Relaxed structures: I41/amd TiO2(101) on P212121 BaGeO3(001)

4 cells of TiO2(101) on 3 of BaGeO3(001), with [1-1-1] along [010]; the film is strained by +4.5% and −3.0% in the plane and −0.7% along its normal. The learned potential PET-MAD placed the film on the substrate, for up to three pairs of terminations. DFT then relaxed up to 6 Å on each side of the interface, with the rest of the substrate held and the rest of the film rigid, and the same atoms of each slab alone.

The interface (18 Ba, 18 Ge, 150 O and 48 Ti atoms), relaxed in r2SCAN+rVV10:
234
Lattice="0 5.7 0 -13.7812 0 0 0 0 51.84" pbc="T T F"
O -12.703 5.239 6.723
O -8.109 5.239 6.723
O -3.515 5.239 6.723
Ba -10.478 1.008 7.126
Ba -5.884 1.008 7.126
Ba -1.291 1.008 7.126
O -12.706 2.298 7.654
O -8.113 2.298 7.654
O -3.519 2.298 7.654
Ge -12.997 3.985 7.837
Ge -8.403 3.985 7.837
Ge -3.809 3.985 7.837
O -10.2 4.011 8.176
O -5.606 4.011 8.176
O -1.013 4.011 8.176
O -12.5 4.425 9.538
O -7.906 4.425 9.538
O -3.312 4.425 9.538
Ge -10.722 4.561 9.806
Ge -6.128 4.561 9.806
Ge -1.535 4.561 9.806
O -10.428 0.567 9.89
O -5.834 0.567 9.89
O -1.24 0.567 9.89
Ba -12.784 1.796 10.61
Ba -8.19 1.796 10.61
Ba -3.597 1.796 10.61
O -10.376 3.496 11.11
O -5.782 3.496 11.11
O -1.189 3.496 11.11
O -12.611 0.644 12.984
O -8.018 0.644 12.984
O -3.424 0.644 12.984
Ba -10.227 4.665 13.46
Ba -5.634 4.665 13.46
Ba -1.04 4.665 13.46
O -12.585 3.449 14.115
O -7.992 3.449 14.115
O -3.398 3.449 14.115
Ge -12.293 1.754 14.264
Ge -7.7 1.754 14.264
Ge -3.106 1.754 14.264
O -10.509 1.648 14.581
O -5.915 1.648 14.581
O -1.322 1.648 14.581
O -12.806 1.202 15.906
O -8.212 1.202 15.906
O -3.618 1.202 15.906
Ge -9.997 1.097 16.223
Ge -5.403 1.097 16.223
Ge -0.809 1.097 16.223
O -10.289 5.101 16.372
O -5.695 5.101 16.372
O -1.101 5.101 16.372
Ba -12.524 3.885 17.026
Ba -7.93 3.885 17.026
Ba -3.337 3.885 17.026
O -10.315 2.206 17.503
O -5.721 2.206 17.503
O -1.127 2.206 17.503
O -8.221 4.976 19.372
O -12.662 4.944 19.459
O -3.401 4.962 19.471
Ba -10.495 0.951 19.832
Ba -1.313 0.991 19.824
Ba -5.83 0.958 19.884
O -12.764 2.146 20.518
O -8.039 2.172 20.463
O -3.546 2.19 20.597
Ge -8.444 3.838 20.638
Ge -12.986 3.838 20.737
Ge -3.785 3.886 20.759
O -5.561 4.052 20.982
O -10.197 3.708 21.077
O -0.956 4.034 21.155
O -7.957 4.49 22.232
O -12.428 4.267 22.392
O -10.44 0.42 22.546
O -1.4 0.829 22.506
O -3.222 4.342 22.456
Ge -10.664 4.423 22.665
Ge -6.188 4.453 22.653
Ge -1.502 4.819 22.664
O -5.797 0.417 22.804
Ba -8.22 1.564 23.227
Ba -12.802 1.572 23.381
Ba -3.771 1.852 23.525
O -6.024 3.095 23.654
O -10.322 3.331 23.99
O -0.712 4.38 24.146
O -11.049 1.05 25.346
O -0.638 2.221 25.422
O -7.637 5.484 25.428
O -4.03 3.959 25.499
Ti -10.583 2.765 25.912
O -5.19 1.102 26.016
O -8.575 2.497 25.985
O -12.165 3.795 25.954
Ti -0.307 4.012 25.978
Ti -7.077 1.303 26.35
O -1.843 5.25 26.376
Ti -3.701 5.514 26.405
O -13.289 0.138 26.723
O -2.979 1.685 26.731
Ti -8.008 4.259 26.835
O -9.88 4.502 26.769
Ti -11.426 0.007 26.885
Ti -1.063 1.283 26.936
Ti -4.527 2.822 26.943
O -6.397 3.131 26.879
O -10.882 1.747 27.652
O -0.619 3.133 27.685
O -7.384 0.348 27.798
O -4.219 4.661 27.853
O -8.099 3.963 28.843
O -11.523 5.354 28.841
O -1.156 1.031 28.883
O -4.556 2.463 28.87
Ti -11.034 1.397 29.562
Ti -0.684 2.822 29.577
Ti -4.13 4.252 29.732
Ti -7.598 5.656 29.69
O -9.145 1.091 29.8
O -12.593 2.505 29.755
O -2.27 3.938 29.775
O -5.722 5.364 29.908
O -3.439 0.322 30.302
O -6.873 1.795 30.263
O -10.33 3.182 30.27
O -13.779 4.581 30.282
Ti -1.569 0.006 30.453
Ti -5.014 1.431 30.453
Ti -8.459 2.856 30.453
Ti -11.905 4.281 30.453
O -11.414 0.363 31.201
O -1.078 1.788 31.201
O -4.523 3.213 31.201
O -7.968 4.638 31.201
O -5.099 1.112 32.356
O -8.544 2.537 32.356
O -11.989 3.962 32.356
O -1.654 5.387 32.356
Ti -11.497 0.046 33.104
Ti -1.161 1.471 33.104
Ti -4.607 2.896 33.104
Ti -8.052 4.321 33.104
O -13.072 1.146 33.279
O -2.736 2.571 33.279
O -6.181 3.996 33.279
O -9.627 5.421 33.279
O -7.356 0.392 33.772
O -10.801 1.817 33.772
O -0.465 3.242 33.772
O -3.911 4.667 33.772
Ti -5.485 0.069 33.947
Ti -8.93 1.494 33.947
Ti -12.375 2.919 33.947
Ti -2.039 4.344 33.947
O -1.548 0.425 34.695
O -4.994 1.85 34.695
O -8.439 3.275 34.695
O -11.884 4.7 34.695
O -9.015 1.174 35.85
O -12.46 2.599 35.85
O -2.124 4.024 35.85
O -5.57 5.449 35.85
Ti -1.632 0.108 36.598
Ti -5.077 1.533 36.598
Ti -8.523 2.958 36.598
Ti -11.968 4.383 36.598
O -3.207 1.208 36.773
O -6.652 2.633 36.773
O -10.097 4.058 36.773
O -13.543 5.483 36.773
O -11.272 0.454 37.266
O -0.936 1.879 37.266
O -4.381 3.304 37.266
O -7.827 4.729 37.266
Ti -9.4 0.131 37.441
Ti -12.846 1.556 37.441
Ti -2.51 2.981 37.441
Ti -5.955 4.406 37.441
O -5.464 0.488 38.189
O -8.909 1.913 38.189
O -12.355 3.338 38.189
O -2.019 4.763 38.189
O -12.931 1.236 39.344
O -2.595 2.661 39.344
O -6.04 4.086 39.344
O -9.486 5.511 39.344
Ti -5.548 0.17 40.092
Ti -8.993 1.595 40.092
Ti -12.438 3.02 40.092
Ti -2.103 4.445 40.092
O -7.123 1.27 40.267
O -10.568 2.696 40.267
O -0.232 4.12 40.267
O -3.678 5.546 40.267
O -1.406 0.519 40.715
O -4.851 1.944 40.715
O -8.296 3.369 40.715
O -11.742 4.794 40.715
Ti -13.309 0.228 40.876
Ti -2.973 1.653 40.876
Ti -6.418 3.078 40.876
Ti -9.864 4.503 40.876
O -9.386 0.506 41.689
O -12.831 1.931 41.689
O -2.495 3.356 41.689
O -5.941 4.781 41.689
O -3.109 1.212 42.772
O -6.554 2.637 42.772
O -10 4.062 42.772
O -13.445 5.487 42.772
Ti -9.488 0.167 43.724
O -11.058 1.299 43.748
Ti -12.934 1.592 43.724
O -0.722 2.724 43.748
Ti -2.598 3.017 43.724
O -4.167 4.149 43.748
Ti -6.043 4.441 43.724
O -7.613 5.574 43.748
Ti -3.439 0.311 44.272
Ti -6.885 1.736 44.272
Ti -10.33 3.161 44.272
Ti -13.775 4.586 44.272
O -5.365 0.506 44.502
O -8.811 1.931 44.502
O -12.256 3.356 44.502
O -1.92 4.781 44.502
O -13.323 0.442 45.122
O -2.987 1.867 45.122
O -6.433 3.292 45.122
O -9.878 4.717 45.122

The strained slab of I41/amd TiO2(101) alone (96 O and 48 Ti atoms), relaxed in r2SCAN+rVV10:
144
Lattice="0 5.7 0 -13.7812 0 0 0 0 33.6" pbc="T T F"
O -11.031 1.148 6.947
O -0.695 2.573 6.947
O -4.14 3.998 6.947
O -7.586 5.423 6.947
O -5.208 1.09 7.578
O -8.653 2.515 7.578
O -12.098 3.94 7.578
O -1.763 5.365 7.578
Ti -7.137 1.273 7.784
Ti -10.582 2.697 7.784
Ti -0.247 4.122 7.784
Ti -3.692 5.547 7.784
O -13.297 0.296 8.314
O -2.961 1.721 8.315
O -6.406 3.146 8.315
O -9.851 4.571 8.314
Ti -1.088 1.417 8.353
Ti -4.533 2.842 8.353
Ti -7.979 4.267 8.353
Ti -11.424 5.692 8.353
O -7.454 0.384 9.295
O -10.899 1.809 9.295
O -0.563 3.234 9.295
O -4.008 4.659 9.295
O -1.187 1.084 10.378
O -4.633 2.509 10.379
O -8.078 3.934 10.379
O -11.523 5.359 10.379
Ti -11.046 1.357 11.189
Ti -0.71 2.783 11.189
Ti -4.155 4.207 11.19
Ti -7.6 5.632 11.189
O -9.164 1.071 11.347
O -12.609 2.496 11.347
O -2.273 3.921 11.347
O -5.718 5.346 11.347
O -3.446 0.326 11.819
O -6.892 1.751 11.819
O -10.337 3.176 11.819
O -0.001 4.601 11.819
Ti -5.026 1.417 11.979
Ti -8.471 2.841 11.979
Ti -11.917 4.267 11.979
Ti -1.581 5.692 11.979
O -11.426 0.348 12.727
O -1.09 1.773 12.727
O -4.535 3.198 12.727
O -7.98 4.623 12.727
O -5.111 1.097 13.882
O -8.556 2.522 13.882
O -12.002 3.947 13.882
O -1.666 5.372 13.882
Ti -11.509 0.031 14.63
Ti -1.173 1.456 14.63
Ti -4.619 2.881 14.63
Ti -8.064 4.306 14.63
O -13.084 1.131 14.805
O -2.748 2.556 14.805
O -6.194 3.981 14.805
O -9.639 5.406 14.805
O -7.368 0.377 15.298
O -10.813 1.802 15.298
O -0.477 3.227 15.298
O -3.923 4.652 15.298
Ti -5.497 0.054 15.473
Ti -8.942 1.479 15.473
Ti -12.387 2.904 15.473
Ti -2.051 4.329 15.473
O -1.56 0.411 16.221
O -5.006 1.835 16.221
O -8.451 3.261 16.221
O -11.896 4.686 16.221
O -9.027 1.159 17.376
O -12.472 2.584 17.376
O -2.136 4.009 17.376
O -5.582 5.434 17.376
Ti -1.644 0.093 18.124
Ti -5.089 1.518 18.124
Ti -8.535 2.943 18.124
Ti -11.98 4.368 18.124
O -3.219 1.193 18.299
O -6.664 2.618 18.299
O -10.11 4.043 18.299
O -13.555 5.468 18.299
O -11.284 0.439 18.792
O -0.948 1.864 18.792
O -4.393 3.289 18.792
O -7.839 4.714 18.792
Ti -9.413 0.116 18.967
Ti -12.858 1.541 18.967
Ti -2.522 2.966 18.967
Ti -5.967 4.391 18.967
O -5.476 0.473 19.715
O -8.922 1.898 19.715
O -12.367 3.323 19.715
O -2.031 4.748 19.715
O -12.943 1.222 20.87
O -2.607 2.647 20.87
O -6.052 4.072 20.87
O -9.498 5.497 20.87
Ti -5.56 0.155 21.618
Ti -9.005 1.581 21.618
Ti -12.451 3.006 21.618
Ti -2.115 4.431 21.618
O -7.135 1.256 21.794
O -10.58 2.681 21.794
O -0.244 4.106 21.794
O -3.69 5.531 21.794
O -1.418 0.504 22.241
O -4.863 1.929 22.241
O -8.308 3.354 22.241
O -11.754 4.779 22.241
Ti -13.321 0.213 22.403
Ti -2.985 1.638 22.403
Ti -6.431 3.063 22.403
Ti -9.876 4.488 22.403
O -9.398 0.491 23.215
O -12.843 1.917 23.215
O -2.507 3.342 23.215
O -5.953 4.766 23.215
O -3.121 1.197 24.298
O -6.567 2.622 24.298
O -10.012 4.047 24.298
O -13.457 5.472 24.298
Ti -9.501 0.152 25.25
O -11.07 1.284 25.274
Ti -12.946 1.577 25.25
O -0.734 2.709 25.274
Ti -2.61 3.002 25.25
O -4.179 4.134 25.274
Ti -6.055 4.427 25.25
O -7.625 5.559 25.274
Ti -3.452 0.297 25.798
Ti -6.897 1.722 25.798
Ti -10.342 3.147 25.798
Ti -0.006 4.572 25.798
O -5.377 0.491 26.029
O -8.823 1.916 26.029
O -12.268 3.341 26.029
O -1.932 4.766 26.029
O -13.335 0.427 26.649
O -2.999 1.852 26.649
O -6.445 3.277 26.649
O -9.89 4.702 26.649
